Relaxed structures: P-3m1 CaMg2Bi2(0001) on Fm-3m K2Se(111)

4 cells of CaMg2Bi2(0001) on 3 of K2Se(111), with [2-1-10] along [1-21]; the film is strained by −1.2% and −1.2% in the plane and +0.8% along its normal. The learned potential PET-MAD placed the film on the substrate, for up to three pairs of terminations. DFT then relaxed up to 6 Å on each side of the interface, with the rest of the substrate held and the rest of the film rigid, and the same atoms of each slab alone.

The strained slab of P-3m1 CaMg2Bi2(0001) alone (24 Bi, 12 Ca and 24 Mg atoms), relaxed in r2SCAN+rVV10:
60
Lattice="0 9.3523 0 -8.0993 -4.6761 0 0 0 34.56" pbc="T T F"
Mg -4.18 -2.218 6.904
Mg -0.13 0.12 6.904
Mg -4.18 2.458 6.904
Mg -0.13 4.796 6.904
Bi -6.878 -2.219 7.575
Bi -2.828 0.119 7.575
Bi -6.878 2.457 7.575
Bi -2.828 4.795 7.575
Ca -5.527 0.116 9.556
Ca -1.477 2.454 9.556
Ca -5.527 4.792 9.556
Ca -1.477 7.13 9.556
Bi -4.177 -2.222 11.431
Bi -0.128 0.116 11.431
Bi -4.177 2.454 11.431
Bi -0.128 4.792 11.431
Mg -6.878 -2.222 12.443
Mg -2.829 0.116 12.443
Mg -6.878 2.454 12.443
Mg -2.829 4.792 12.443
Mg -4.174 -2.223 14.402
Mg -0.124 0.115 14.402
Mg -4.174 2.453 14.402
Mg -0.124 4.791 14.402
Bi -6.874 -2.223 15.414
Bi -2.825 0.115 15.414
Bi -6.874 2.454 15.414
Bi -2.825 4.792 15.414
Ca -5.526 0.115 17.28
Ca -1.476 2.453 17.28
Ca -5.526 4.791 17.28
Ca -1.476 7.13 17.28
Bi -4.177 -2.223 19.144
Bi -0.128 0.115 19.144
Bi -4.177 2.453 19.144
Bi -0.128 4.791 19.144
Mg -6.878 -2.222 20.156
Mg -2.829 0.116 20.156
Mg -6.878 2.454 20.156
Mg -2.829 4.792 20.156
Mg -4.174 -2.223 22.115
Mg -0.124 0.115 22.115
Mg -4.174 2.453 22.115
Mg -0.124 4.791 22.115
Bi -6.874 -2.223 23.128
Bi -2.825 0.115 23.128
Bi -6.874 2.454 23.128
Bi -2.825 4.792 23.128
Ca -5.521 0.113 25.004
Ca -1.472 2.451 25.004
Ca -5.521 4.79 25.004
Ca -1.472 7.128 25.004
Bi -4.176 -2.227 26.985
Bi -0.126 0.112 26.985
Bi -4.176 2.45 26.985
Bi -0.126 4.788 26.985
Mg -6.878 -2.224 27.656
Mg -2.829 0.114 27.656
Mg -6.878 2.453 27.656
Mg -2.829 4.791 27.656
